Relaxed structures from a DFT study of these cases:
- Mo(C6H6)2 adsorbed on a full inhibitor layer of butanethiol (bound by BuSH → C4H9* + S* + ½ H2; 2.7 per nm²) on bare W(110)
- the reaction Mo(C6H6)2 → Mo(C6H6)* + C6H6* at a full inhibitor layer of butanethiol (bound by BuSH → C4H9* + S* + ½ H2; 2.7 per nm²) on bare W(110)
- the reaction Mo(C6H6)2 → C12H11Mo* + H* (by C-H scission) at a full inhibitor layer of butanethiol (bound by BuSH → C4H9* + S* + ½ H2; 2.7 per nm²) on bare W(110)
- the reaction [S]* + Mo(C6H6)2 → [S]Mo(C6H6)* + C6H6 at a full inhibitor layer of butanethiol (bound by BuSH → C4H9* + S* + ½ H2; 2.7 per nm²) on bare W(110)
- Mo(C6H6)2 adsorbed on a full inhibitor layer of butanethiol (bound by BuSH → C4H9* + S* + ½ H2; 2.7 per nm²), less one molecule per cell, on bare W(110)
- the reaction Mo(C6H6)2 → C12H11Mo* + H* (by C-H scission) at a full inhibitor layer of butanethiol (bound by BuSH → C4H9* + S* + ½ H2; 2.7 per nm²), less one molecule per cell, on bare W(110)

They can include metastable forms and reference structures, such as a clean host or a free molecule. Learned potentials proposed many of the starting structures, and made any amorphous part.

A slab (C28H48MoS4W84), relaxed in r2SCAN+rVV10 with the first 42 atoms held:
165
Lattice="12.9382 0 0 -5.9863 11.47 0 0 0 30" pbc="T T F"
W 3.862 0.273 6
W 11.586 0.819 6
W 6.373 1.365 6
W 1.159 1.912 6
W 8.883 2.458 6
W 3.669 3.004 6
W -1.545 3.55 6
W 6.179 4.096 6
W 0.965 4.643 6
W 8.69 5.189 6
W 3.476 5.735 6
W -1.738 6.281 6
W 5.986 6.827 6
W 0.772 7.374 6
W 8.497 7.92 6
W 3.283 8.466 6
W -1.931 9.012 6
W 5.793 9.558 6
W 0.579 10.104 6
W -4.635 10.651 6
W 3.09 11.197 6
W 0 0 8.235
W 7.724 0.546 8.235
W 2.51 1.092 8.235
W 10.235 1.639 8.235
W 5.021 2.185 8.235
W -0.193 2.731 8.235
W 7.531 3.277 8.235
W 2.317 3.823 8.235
W 10.042 4.37 8.235
W 4.828 4.916 8.235
W -0.386 5.462 8.235
W 7.338 6.008 8.235
W 2.124 6.554 8.235
W -3.09 7.101 8.235
W 4.635 7.647 8.235
W -0.579 8.193 8.235
W 7.145 8.739 8.235
W 1.931 9.285 8.235
W -3.283 9.832 8.235
W 4.441 10.378 8.235
W -0.772 10.924 8.235
W -1.538 3.537 10.41
W 0.578 10.112 10.446
W 3.87 0.266 10.47
W 11.589 0.818 10.473
W 6.368 1.363 10.469
W 1.162 1.905 10.477
W 8.882 2.451 10.476
W 3.671 2.985 10.495
W 6.186 4.108 10.492
W 0.978 4.635 10.46
W 8.702 5.196 10.462
W 3.473 5.751 10.495
W -1.743 6.284 10.489
W 5.968 6.835 10.465
W 0.769 7.369 10.481
W 8.483 7.917 10.481
W 3.269 8.472 10.462
W -1.943 9.004 10.49
W 5.783 9.558 10.478
W -4.628 10.659 10.497
W 3.091 11.202 10.475
W 7.788 0.512 12.647
W -0.199 2.739 12.618
W 7.546 3.243 12.631
W 10.05 4.32 12.589
W 4.777 4.876 12.648
W -0.433 5.445 12.631
W 7.14 8.749 12.636
W 1.92 9.245 12.611
W 4.459 10.406 12.645
W -0.776 10.925 12.62
W 2.582 1.086 12.693
W 10.27 1.631 12.695
W 5.084 2.202 12.723
W 2.344 3.867 12.652
W 7.327 6.061 12.693
W 2.088 6.558 12.706
W -3.117 7.097 12.713
W 4.626 7.702 12.729
W -0.589 8.265 12.651
W -3.339 9.791 12.733
W -5.947 11.447 12.678
C 9.473 0.392 14.407
C 4.383 0.886 14.395
S 1.382 2.438 14.408
S 8.521 4.699 14.385
S 5.64 6.246 14.436
S -1.38 6.818 14.41
C 2.717 7.889 14.441
C -5.052 9.932 14.436
H 10.525 2.383 14.523
H 1.495 5.976 14.51
H 5.538 2.797 14.639
H 8.375 0.24 14.655
H 3.316 0.736 14.689
H 2.255 8.905 14.655
H -2.78 9.893 14.675
H -5.644 10.855 14.724
H -1.124 11.367 14.676
H 3.749 7.998 14.835
H 7.243 9.095 14.813
H 3.966 10.905 14.756
C 9.994 1.585 15.188
C 1.95 6.815 15.193
C 4.964 1.997 15.254
C -3.768 9.925 15.267
H 9.147 2.173 15.554
H 1.022 7.249 15.58
H 4.152 2.577 15.704
H -3.67 7.828 15.696
H 6.762 0.976 15.767
H 3.421 5.373 15.772
H -3.68 10.881 15.796
H 11.855 0.782 15.874
H -1.021 3.297 16.141
H 5.51 9.46 16.052
C 11.007 1.337 16.29
C 5.968 1.517 16.294
C 2.675 6.007 16.261
C -3.646 8.769 16.253
H 1.142 4.48 16.398
H -1.494 8.957 16.426
H 7.017 3.404 16.483
H 5.466 0.786 16.938
C 11.483 2.646 16.905
H 3.22 6.685 16.925
H -4.524 8.771 16.906
H 7.493 6.445 16.954
H 3.31 8.81 17.023
H 10.55 0.698 17.051
C 6.547 2.651 17.123
C 1.699 5.152 17.056
C -2.37 8.873 17.076
C 5.328 9.598 17.113
H 5.188 5.592 17.213
H 10.651 3.186 17.366
H 7.274 10.472 17.532
H 0.973 5.773 17.588
H -0.696 2.472 17.669
H 5.769 3.151 17.705
H -2.225 7.99 17.7
C 4.077 9.23 17.662
H -2.394 9.752 17.728
H 7.302 2.287 17.822
H 2.22 4.534 17.791
C 7.021 6.476 17.93
C 6.322 10.165 17.949
C 5.702 5.985 18.079
Mo 5.727 8.151 18.825
H 8.706 7.406 18.935
C 7.702 7.016 19.047
C 3.828 9.395 19.046
C 5.064 6.027 19.342
C 6.071 10.344 19.331
H 4.049 5.662 19.448
H 2.878 9.084 19.466
C 4.826 9.951 19.884
H 6.84 10.761 19.971
C 7.065 7.063 20.312
C 5.745 6.567 20.461
H 4.643 10.066 20.945
H 7.581 7.49 21.163
H 5.254 6.615 21.425

A slab (C28H48MoS4W84), relaxed in r2SCAN+rVV10 with the first 42 atoms held:
165
Lattice="12.9382 0 0 -5.9863 11.47 0 0 0 30" pbc="T T F"
W 3.862 0.273 6
W 11.586 0.819 6
W 6.373 1.365 6
W 1.159 1.912 6
W 8.883 2.458 6
W 3.669 3.004 6
W -1.545 3.55 6
W 6.179 4.096 6
W 0.965 4.643 6
W 8.69 5.189 6
W 3.476 5.735 6
W -1.738 6.281 6
W 5.986 6.827 6
W 0.772 7.374 6
W 8.497 7.92 6
W 3.283 8.466 6
W -1.931 9.012 6
W 5.793 9.558 6
W 0.579 10.104 6
W -4.635 10.651 6
W 3.09 11.197 6
W 0 0 8.235
W 7.724 0.546 8.235
W 2.51 1.092 8.235
W 10.235 1.639 8.235
W 5.021 2.185 8.235
W -0.193 2.731 8.235
W 7.531 3.277 8.235
W 2.317 3.823 8.235
W 10.042 4.37 8.235
W 4.828 4.916 8.235
W -0.386 5.462 8.235
W 7.338 6.008 8.235
W 2.124 6.554 8.235
W -3.09 7.101 8.235
W 4.635 7.647 8.235
W -0.579 8.193 8.235
W 7.145 8.739 8.235
W 1.931 9.285 8.235
W -3.283 9.832 8.235
W 4.441 10.378 8.235
W -0.772 10.924 8.235
W -1.538 3.537 10.413
W 0.577 10.112 10.447
W 3.87 0.266 10.47
W 11.589 0.819 10.473
W 6.368 1.363 10.468
W 1.163 1.906 10.478
W 8.882 2.451 10.476
W 3.671 2.985 10.494
W 6.185 4.108 10.492
W 0.977 4.635 10.46
W 8.703 5.195 10.464
W 3.474 5.751 10.495
W -1.743 6.284 10.489
W 5.968 6.834 10.466
W 0.769 7.369 10.481
W 8.482 7.918 10.48
W 3.268 8.472 10.462
W -1.942 9.005 10.49
W 5.783 9.558 10.477
W -4.628 10.66 10.494
W 3.091 11.202 10.474
W 7.788 0.512 12.648
W -0.195 2.737 12.621
W 7.545 3.235 12.63
W 10.048 4.323 12.596
W 4.78 4.876 12.649
W -0.433 5.445 12.63
W 7.139 8.746 12.635
W 1.918 9.244 12.612
W 4.458 10.404 12.644
W -0.777 10.926 12.621
W 2.577 1.089 12.696
W 10.274 1.63 12.696
W 5.083 2.201 12.722
W 2.345 3.871 12.651
W 7.333 6.057 12.697
W 2.087 6.56 12.707
W -3.115 7.105 12.708
W 4.626 7.701 12.726
W -0.59 8.263 12.652
W -3.338 9.795 12.73
W -5.95 11.444 12.673
C 9.479 0.384 14.403
C 4.384 0.886 14.396
S 1.394 2.458 14.409
S 8.503 4.673 14.389
S 5.641 6.251 14.436
S -1.393 6.808 14.41
C 2.709 7.893 14.445
C -5.053 9.942 14.424
H 10.539 2.369 14.533
H 1.506 5.97 14.516
H 5.539 2.797 14.643
H 8.381 0.233 14.654
H 3.318 0.736 14.692
H 2.247 8.909 14.657
H -2.785 9.892 14.675
H -5.647 10.863 14.713
H 3.973 10.892 14.747
H -1.122 11.367 14.677
H 3.741 7.999 14.836
H 7.241 9.101 14.793
C 10.007 1.569 15.193
C 1.937 6.824 15.196
C 4.965 1.997 15.256
C -3.774 9.934 15.263
H 9.162 2.156 15.567
H 1 7.253 15.563
H 4.153 2.575 15.707
H -3.695 7.839 15.709
H 6.773 0.989 15.767
H 3.437 5.432 15.821
H -3.687 10.894 15.785
H 11.869 0.756 15.865
H -0.999 3.262 16.173
H 5.769 9.574 16.208
C 11.021 1.305 16.29
C 5.969 1.513 16.295
C 2.654 6.039 16.286
C -3.667 8.785 16.258
H 1.184 4.45 16.378
H -1.515 8.959 16.433
H 7.002 3.406 16.52
H 5.471 0.768 16.927
C 11.497 2.604 16.925
H 7.451 6.42 16.926
H -4.548 8.8 16.909
H 3.515 8.835 16.942
H 10.563 0.654 17.041
H 3.154 6.734 16.968
C 6.529 2.643 17.144
C 1.682 5.152 17.051
C -2.391 8.889 17.083
H 5.146 5.585 17.253
C 5.5 9.645 17.256
H 10.663 3.139 17.387
H 0.909 5.747 17.545
H -0.688 2.416 17.693
H 5.74 3.129 17.722
H -2.253 8.012 17.718
C 4.214 9.225 17.671
H -2.41 9.775 17.725
H 7.278 2.275 17.85
H 2.199 4.565 17.815
C 7.016 6.433 17.919
H 7.393 10.507 17.891
C 5.698 5.955 18.107
C 6.412 10.171 18.206
H 8.748 7.325 18.877
Mo 5.777 8.099 18.9
C 7.745 6.943 19.021
C 3.845 9.3 19.037
C 5.107 5.978 19.394
H 2.869 8.951 19.353
H 4.092 5.623 19.532
C 6.042 10.254 19.572
C 4.761 9.812 19.99
C 7.157 6.969 20.311
H 6.747 10.637 20.3
C 5.838 6.484 20.499
H 4.486 9.86 21.037
H 7.712 7.366 21.152
H 5.385 6.512 21.483

A slab (C28H48MoS4W84), relaxed in r2SCAN+rVV10 with the first 42 atoms held:
165
Lattice="12.9382 0 0 -5.9863 11.47 0 0 0 30" pbc="T T F"
W 3.862 0.273 6
W 11.586 0.819 6
W 6.373 1.365 6
W 1.159 1.912 6
W 8.883 2.458 6
W 3.669 3.004 6
W -1.545 3.55 6
W 6.179 4.096 6
W 0.965 4.643 6
W 8.69 5.189 6
W 3.476 5.735 6
W -1.738 6.281 6
W 5.986 6.827 6
W 0.772 7.374 6
W 8.497 7.92 6
W 3.283 8.466 6
W -1.931 9.012 6
W 5.793 9.558 6
W 0.579 10.104 6
W -4.635 10.651 6
W 3.09 11.197 6
W 0 0 8.235
W 7.724 0.546 8.235
W 2.51 1.092 8.235
W 10.235 1.639 8.235
W 5.021 2.185 8.235
W -0.193 2.731 8.235
W 7.531 3.277 8.235
W 2.317 3.823 8.235
W 10.042 4.37 8.235
W 4.828 4.916 8.235
W -0.386 5.462 8.235
W 7.338 6.008 8.235
W 2.124 6.554 8.235
W -3.09 7.101 8.235
W 4.635 7.647 8.235
W -0.579 8.193 8.235
W 7.145 8.739 8.235
W 1.931 9.285 8.235
W -3.283 9.832 8.235
W 4.441 10.378 8.235
W -0.772 10.924 8.235
W 3.876 0.274 10.449
W 0.99 4.633 10.446
W 3.27 8.463 10.445
W 0.573 10.094 10.45
W 11.574 0.833 10.473
W 6.365 1.356 10.466
W 1.163 1.911 10.487
W 8.892 2.466 10.489
W 3.685 2.999 10.482
W -1.548 3.551 10.451
W 6.187 4.109 10.498
W 8.701 5.187 10.506
W 3.487 5.731 10.48
W -1.744 6.269 10.473
W 5.992 6.848 10.513
W 0.766 7.367 10.475
W 8.457 7.913 10.463
W -1.94 9.008 10.479
W 5.791 9.556 10.483
W -4.645 10.65 10.472
W 3.083 11.197 10.465
W 7.768 0.49 12.625
W 2.514 1.092 12.627
W -0.221 2.743 12.644
W 7.482 3.189 12.633
W 4.805 4.835 12.627
W -0.326 5.444 12.607
W -3.153 7.197 12.627
W 1.91 9.208 12.631
W -3.307 9.844 12.593
W 4.395 10.386 12.601
W -0.786 10.91 12.635
W 10.256 1.65 12.707
W 5.06 2.132 12.72
W 2.351 3.894 12.662
W 10.058 4.415 12.745
W 2.112 6.571 12.699
W 4.62 7.679 12.657
W -0.617 8.202 12.658
W 6.939 11.431 12.651
W 7.402 6.023 12.812
W 7.158 8.818 12.82
S -1.674 6.363 14.33
C 9.431 0.343 14.388
S 1.448 2.445 14.38
S 8.332 4.421 14.492
S 6.096 7.201 14.496
H -1.292 11.05 14.55
H 8.338 0.188 14.645
C 4.787 0.728 14.578
H 10.58 2.254 14.637
C 2.359 7.859 14.604
H 2.227 9 14.621
H 6.887 11.319 14.629
C 7.293 10.244 14.671
H 3.919 10.836 14.7
H 3.768 0.933 14.937
H 5.547 4.164 14.875
H -3.612 10.937 14.876
H 3.392 7.799 14.983
C 9.965 1.48 15.24
H 6.501 9.808 15.293
H 6.637 1.534 15.383
H 3.529 5.46 15.541
H 0.403 7.744 15.5
C -4.364 10.41 15.491
H 9.126 2.088 15.59
C 5.749 0.998 15.74
H 1.345 6.294 15.739
C 1.417 7.39 15.72
H -3.92 9.445 15.722
H 0.771 10.567 15.789
C 5.394 4.444 15.932
H 11.708 0.498 16.006
H -3.267 7.711 15.995
C 4.133 4.987 16.309
Mo 7.283 5.82 16.309
C 10.885 1.101 16.389
H 5.252 1.662 16.449
H -0.946 2.961 16.413
H 1.086 0.754 16.514
C 0.215 11.211 16.482
H 6.989 3.162 16.656
C 9.042 7.222 16.726
H 7.485 8.73 16.726
H -2.686 5.429 16.768
H -0.661 10.629 16.788
C -4.576 11.211 16.778
C 6.17 3.805 16.944
H 2.008 8.992 17.013
H 10.325 0.462 17.082
C 11.428 2.329 17.105
C 7.815 7.798 17.149
C 1.848 7.911 17.088
H 3.449 0.356 17.173
C 9.372 5.922 17.162
H -5.408 10.761 17.335
H 7.922 0.679 17.413
H 2.819 7.48 17.352
H 10.615 2.93 17.522
C 3.64 4.838 17.579
C 7.044 0.091 17.7
C -3.344 11.281 17.666
H 2.662 5.232 17.829
H -0.843 2.052 17.923
H -0.137 8.094 17.935
H -2.978 10.28 17.911
C 8.546 5.271 18.117
C 6.995 7.173 18.132
C 5.597 3.593 18.229
H 0.628 6.541 18.248
C 0.818 7.615 18.169
H 1.408 10.674 18.229
H 6.464 0.69 18.406
C 4.367 4.102 18.543
H 8.783 4.27 18.454
H 6.071 7.631 18.463
H 2.425 0.328 18.603
C 7.388 5.922 18.618
H 6.145 3.001 18.955
H 1.141 7.97 19.15
H 6.749 5.407 19.321
H 3.936 3.922 19.522

A slab (C28H48MoS4W84), relaxed in r2SCAN+rVV10 with the first 42 atoms held:
165
Lattice="12.9382 0 0 -5.9863 11.47 0 0 0 30" pbc="T T F"
W 3.862 0.273 6
W 11.586 0.819 6
W 6.373 1.365 6
W 1.159 1.912 6
W 8.883 2.458 6
W 3.669 3.004 6
W -1.545 3.55 6
W 6.179 4.096 6
W 0.965 4.643 6
W 8.69 5.189 6
W 3.476 5.735 6
W -1.738 6.281 6
W 5.986 6.827 6
W 0.772 7.374 6
W 8.497 7.92 6
W 3.283 8.466 6
W -1.931 9.012 6
W 5.793 9.558 6
W 0.579 10.104 6
W -4.635 10.651 6
W 3.09 11.197 6
W 0 0 8.235
W 7.724 0.546 8.235
W 2.51 1.092 8.235
W 10.235 1.639 8.235
W 5.021 2.185 8.235
W -0.193 2.731 8.235
W 7.531 3.277 8.235
W 2.317 3.823 8.235
W 10.042 4.37 8.235
W 4.828 4.916 8.235
W -0.386 5.462 8.235
W 7.338 6.008 8.235
W 2.124 6.554 8.235
W -3.09 7.101 8.235
W 4.635 7.647 8.235
W -0.579 8.193 8.235
W 7.145 8.739 8.235
W 1.931 9.285 8.235
W -3.283 9.832 8.235
W 4.441 10.378 8.235
W -0.772 10.924 8.235
W 3.882 0.275 10.444
W -1.546 3.553 10.44
W 0.987 4.64 10.442
W 3.268 8.46 10.44
W 0.569 10.093 10.443
W 11.579 0.832 10.464
W 6.368 1.354 10.461
W 1.164 1.915 10.475
W 8.894 2.461 10.477
W 3.691 3.017 10.5
W 6.187 4.112 10.518
W 8.693 5.189 10.513
W 3.479 5.732 10.485
W -1.749 6.273 10.474
W 5.976 6.824 10.537
W 0.762 7.365 10.475
W 8.45 7.907 10.47
W -1.946 9.006 10.476
W 5.792 9.555 10.479
W -4.644 10.654 10.459
W 3.086 11.193 10.461
W 7.768 0.488 12.62
W 2.499 1.065 12.577
W -0.225 2.746 12.635
W 7.511 3.172 12.616
W -0.325 5.439 12.613
W -3.173 7.204 12.639
W 4.607 7.655 12.642
W 1.905 9.213 12.615
W -3.294 9.856 12.592
W 4.4 10.402 12.595
W -0.779 10.896 12.639
W 10.259 1.641 12.696
W 5.11 2.086 12.744
W 2.304 3.89 12.676
W 10.078 4.407 12.694
W 2.107 6.591 12.697
W -0.631 8.196 12.66
W 6.941 11.452 12.651
W 4.819 4.791 12.843
W 7.19 8.875 12.791
W 7.327 6.008 12.914
H 3.91 3.36 13.658
S -1.642 6.441 14.331
C 9.446 0.326 14.38
S 1.429 2.372 14.369
S 8.424 4.397 14.433
S 6.149 7.474 14.45
H 8.359 0.161 14.642
C 4.927 0.667 14.621
H 10.577 2.247 14.638
C 2.3 7.969 14.606
H 2.177 9.108 14.602
H -1.307 11.016 14.557
H -5.945 11.408 14.641
C 7.315 10.31 14.672
H 3.943 10.822 14.691
H -3.543 10.857 14.898
H 3.945 0.993 14.994
H 3.327 7.913 14.995
C 4.916 4.749 15.115
C 9.973 1.466 15.237
H 3.146 5.962 15.231
H 6.503 9.913 15.291
H 6.858 1.254 15.461
H 6.448 3.27 15.46
H 0.357 7.994 15.528
C -4.336 10.365 15.494
H 9.127 2.06 15.597
H 1.131 6.442 15.648
C 1.33 7.52 15.707
H -3.969 9.36 15.695
C 5.928 0.764 15.776
C 3.754 5.261 15.773
H 0.905 10.304 15.845
C 5.67 3.863 15.923
Mo 7.193 5.853 15.905
H 11.732 0.503 15.993
H -3.263 7.644 16.274
C 10.9 1.09 16.382
H -0.97 2.973 16.418
H 5.483 1.417 16.519
C 0.287 10.934 16.491
H 1.208 0.707 16.564
H -0.627 10.361 16.683
H 10.01 5.242 16.762
C 8.907 7.094 16.798
H 7.439 8.683 16.801
C -4.498 11.145 16.802
C 3.288 4.797 16.983
H 10.351 0.436 17.071
C 11.429 2.318 17.109
C 9.105 5.732 17.102
C 7.657 7.677 17.118
C 1.831 7.876 17.103
H 2.11 8.933 17.118
H 3.557 0.188 17.179
C 5.236 3.454 17.212
H 2.752 7.323 17.307
H 2.328 5.137 17.356
H -5.344 10.722 17.36
H 7.901 0.342 17.626
H 10.612 2.894 17.553
C 4.037 3.872 17.724
C -3.252 11.14 17.675
H 5.871 2.794 17.793
C 8.119 4.994 17.818
C 0.994 11.244 17.805
H -0.822 2.041 17.911
C 6.667 6.964 17.856
H -2.926 10.118 17.893
H 8.268 3.943 18.029
H -0.11 8.193 18.015
H 5.719 7.427 18.099
C 6.916 5.631 18.209
H 0.478 6.541 18.151
C 0.788 7.59 18.175
H 6.339 0.386 18.446
H 1.257 10.349 18.367
H 2.553 0.174 18.626
H 3.687 3.515 18.686
H 6.16 5.075 18.742
H 1.163 7.804 19.178

A slab (C28H48MoS4W84), relaxed in r2SCAN+rVV10 with the first 42 atoms held:
165
Lattice="12.9382 0 0 -5.9863 11.47 0 0 0 30" pbc="T T F"
W 3.862 0.273 6
W 11.586 0.819 6
W 6.373 1.365 6
W 1.159 1.912 6
W 8.883 2.458 6
W 3.669 3.004 6
W -1.545 3.55 6
W 6.179 4.096 6
W 0.965 4.643 6
W 8.69 5.189 6
W 3.476 5.735 6
W -1.738 6.281 6
W 5.986 6.827 6
W 0.772 7.374 6
W 8.497 7.92 6
W 3.283 8.466 6
W -1.931 9.012 6
W 5.793 9.558 6
W 0.579 10.104 6
W -4.635 10.651 6
W 3.09 11.197 6
W 0 0 8.235
W 7.724 0.546 8.235
W 2.51 1.092 8.235
W 10.235 1.639 8.235
W 5.021 2.185 8.235
W -0.193 2.731 8.235
W 7.531 3.277 8.235
W 2.317 3.823 8.235
W 10.042 4.37 8.235
W 4.828 4.916 8.235
W -0.386 5.462 8.235
W 7.338 6.008 8.235
W 2.124 6.554 8.235
W -3.09 7.101 8.235
W 4.635 7.647 8.235
W -0.579 8.193 8.235
W 7.145 8.739 8.235
W 1.931 9.285 8.235
W -3.283 9.832 8.235
W 4.441 10.378 8.235
W -0.772 10.924 8.235
W -1.55 3.565 10.429
W 3.258 8.467 10.446
W 3.882 0.263 10.45
W 11.594 0.831 10.481
W 6.368 1.346 10.455
W 1.169 1.919 10.47
W 8.903 2.459 10.462
W 3.687 3.01 10.5
W 6.189 4.117 10.481
W 0.998 4.63 10.463
W 8.692 5.186 10.488
W 3.472 5.731 10.47
W -1.742 6.272 10.469
W 5.981 6.843 10.51
W 0.764 7.362 10.474
W 8.455 7.916 10.457
W -1.945 8.999 10.479
W 5.798 9.568 10.504
W 0.561 10.093 10.477
W -4.648 10.658 10.49
W 3.083 11.183 10.468
W 7.519 3.169 12.549
W 7.746 0.476 12.648
W 2.565 1.061 12.62
W 10.249 1.648 12.629
W -0.255 2.771 12.614
W -0.356 5.461 12.61
W -3.208 7.141 12.601
W 4.593 7.657 12.617
W 1.912 9.205 12.65
W -3.254 9.792 12.649
W 4.376 10.415 12.602
W 0.049 0.043 12.712
W 5.032 2.158 12.695
W 2.303 3.849 12.725
W 10.075 4.385 12.741
W 4.817 4.848 12.694
W 2.09 6.571 12.696
W -0.657 8.189 12.685
W -0.745 10.893 12.683
W 7.199 8.887 12.843
W 7.307 5.972 12.854
H 4.211 0.842 13.744
S -1.82 6.222 14.348
C 9.504 0.432 14.392
S 1.18 1.989 14.352
S 8.349 4.319 14.423
S 6.116 7.384 14.423
C -1.553 9.729 14.43
H 8.379 0.301 14.595
C 2.284 7.833 14.646
H -1.166 8.685 14.629
H -2.679 9.532 14.575
H 3.876 10.831 14.588
C 4.504 4.043 14.697
H 2.165 8.971 14.682
C 6.827 10.275 14.71
H 6.485 11.357 14.673
H 6.205 2.677 14.91
H 3.319 7.742 15.009
H 2.807 5.32 15.105
H 5.901 9.828 15.089
C 5.231 2.971 15.304
C 3.319 4.418 15.413
H 11.074 1.453 15.49
H -4.191 10.837 15.526
C 10.009 1.228 15.615
H 9.493 2.193 15.638
H 0.329 7.652 15.552
H 1.287 6.232 15.747
C -1.182 10.451 15.738
H -0.121 10.725 15.717
Mo 6.802 5.533 15.788
C 1.35 7.325 15.756
C -5.068 10.254 15.827
H -1.744 11.386 15.785
H -4.718 9.226 15.978
C 4.748 2.271 16.416
C 2.842 3.72 16.512
H 1.856 11.093 16.593
H 5.349 1.472 16.834
H 0.052 0.397 16.94
C 9.795 0.506 16.948
H 9.079 7.163 16.899
H -0.997 8.629 16.867
H 4.317 11.005 16.916
C 3.545 2.619 17.007
H 1.915 4.032 16.982
H -2.561 9.399 16.999
C -1.486 9.602 16.971
C 1.776 7.794 17.147
H 6.803 8.211 17.114
C -5.624 10.831 17.129
H 9.28 4.684 17.214
C 8.212 6.569 17.158
H 1.631 8.878 17.217
C 8.329 0.301 17.296
H 7.783 1.248 17.264
C 6.929 7.159 17.325
H 2.853 7.628 17.262
C 8.326 5.168 17.383
H 6.401 10.293 17.408
C 5.784 6.385 17.647
H 10.287 1.084 17.737
C 7.192 4.383 17.714
H 4.809 6.851 17.695
H 7.286 3.309 17.799
C 5.904 4.982 17.78
H 3.175 2.077 17.869
H 5.029 4.378 17.967
H -3.722 11.33 18.024
H -0.051 7.183 18.158
H 1.265 6.021 18.278
C 1.031 7.088 18.272
C -1.044 10.257 18.272
H 0.039 10.399 18.289
C -4.636 10.793 18.284
H 2.227 11.346 18.295
H -1.507 11.239 18.402
H -4.355 9.766 18.532
H -1.315 9.649 19.137
H 1.3 7.494 19.25
H -5.052 11.25 19.183

A slab (C16H36S4W84), relaxed in r2SCAN+rVV10 with the first 42 atoms held:
140
Lattice="12.9382 0 0 -5.9863 11.47 0 0 0 25" pbc="T T F"
W 3.862 0.273 6
W 11.586 0.819 6
W 6.373 1.365 6
W 1.159 1.912 6
W 8.883 2.458 6
W 3.669 3.004 6
W -1.545 3.55 6
W 6.179 4.096 6
W 0.965 4.643 6
W 8.69 5.189 6
W 3.476 5.735 6
W -1.738 6.281 6
W 5.986 6.827 6
W 0.772 7.374 6
W 8.497 7.92 6
W 3.283 8.466 6
W -1.931 9.012 6
W 5.793 9.558 6
W 0.579 10.104 6
W -4.635 10.651 6
W 3.09 11.197 6
W 0 0 8.235
W 7.724 0.546 8.235
W 2.51 1.092 8.235
W 10.235 1.639 8.235
W 5.021 2.185 8.235
W -0.193 2.731 8.235
W 7.531 3.277 8.235
W 2.317 3.823 8.235
W 10.042 4.37 8.235
W 4.828 4.916 8.235
W -0.386 5.462 8.235
W 7.338 6.008 8.235
W 2.124 6.554 8.235
W -3.09 7.101 8.235
W 4.635 7.647 8.235
W -0.579 8.193 8.235
W 7.145 8.739 8.235
W 1.931 9.285 8.235
W -3.283 9.832 8.235
W 4.441 10.378 8.235
W -0.772 10.924 8.235
W 3.874 0.255 10.448
W -1.541 3.554 10.436
W 0.993 4.622 10.45
W 8.464 7.916 10.446
W 3.264 8.476 10.448
W 11.589 0.831 10.486
W 6.372 1.363 10.452
W 1.166 1.902 10.486
W 8.895 2.469 10.485
W 3.679 2.998 10.477
W 6.185 4.124 10.494
W 8.703 5.178 10.479
W 3.483 5.737 10.497
W -1.734 6.271 10.47
W 5.984 6.854 10.492
W 0.77 7.359 10.471
W -1.939 8.997 10.486
W 5.796 9.558 10.503
W 0.558 10.101 10.469
W -4.649 10.646 10.498
W 3.082 11.196 10.465
W 2.585 1.056 12.64
W 5.036 2.185 12.606
W -0.255 2.751 12.634
W 4.787 4.866 12.648
W -0.343 5.447 12.61
W -3.182 7.149 12.595
W 1.899 9.215 12.623
W 4.394 10.434 12.598
W 7.745 0.507 12.652
W 10.248 1.661 12.655
W 7.486 3.224 12.657
W 2.334 3.845 12.68
W 10.054 4.368 12.736
W 7.36 6.021 12.732
W 2.112 6.535 12.674
W 4.568 7.707 12.701
W -0.619 8.183 12.71
W -3.239 9.807 12.656
W -0.751 10.932 12.653
W -5.949 11.46 12.72
W 7.15 8.814 12.832
S -1.736 6.328 14.34
C 9.49 0.412 14.387
S 1.338 2.183 14.36
C 2.702 7.855 14.445
C -1.529 9.798 14.415
S 8.324 4.508 14.453
S 6.123 7.107 14.455
H 8.38 0.255 14.615
H 2.246 8.897 14.614
H -2.624 9.552 14.616
H 3.9 10.823 14.584
H 3.768 8.071 14.712
H -1.067 8.787 14.651
C 6.904 10.133 14.73
H 6.67 11.248 14.732
H 5.949 9.748 15.102
H 11.05 1.564 15.376
H 1.07 6.9 15.507
H -0.121 11.088 15.487
C 10.018 1.25 15.574
H 9.42 2.163 15.643
H 2.576 5.998 15.56
C 2.154 7.009 15.611
H -4.123 10.599 15.626
C -1.112 10.645 15.64
H 4.178 0.016 15.73
C -4.995 9.971 15.844
H -4.646 8.931 15.874
H 2.067 10.97 16.652
H -0.376 8.999 16.813
H 4.57 11.046 16.818
C 9.97 0.496 16.906
C -1.117 9.803 16.917
C 2.478 7.626 16.973
H 2.094 8.653 16.997
H -2.091 9.309 17.005
H 3.565 7.698 17.086
C 7.372 10.357 17.206
H -5.939 11.387 17.151
C 8.556 0.169 17.357
H 7.95 1.076 17.438
H 6.502 9.724 17.416
H 10.468 1.108 17.665
H 0.792 6.76 18.022
H 2.269 5.803 18.125
C 1.879 6.823 18.118
H 0.172 11.046 18.138
C -0.828 10.616 18.169
H -3.701 10.893 18.159
C -4.556 10.239 18.336
H 2.57 11.142 18.328
H -1.535 11.442 18.275
H -4.18 9.216 18.422
H 2.106 7.276 19.084
H -0.901 9.999 19.066
H -4.994 10.516 19.296
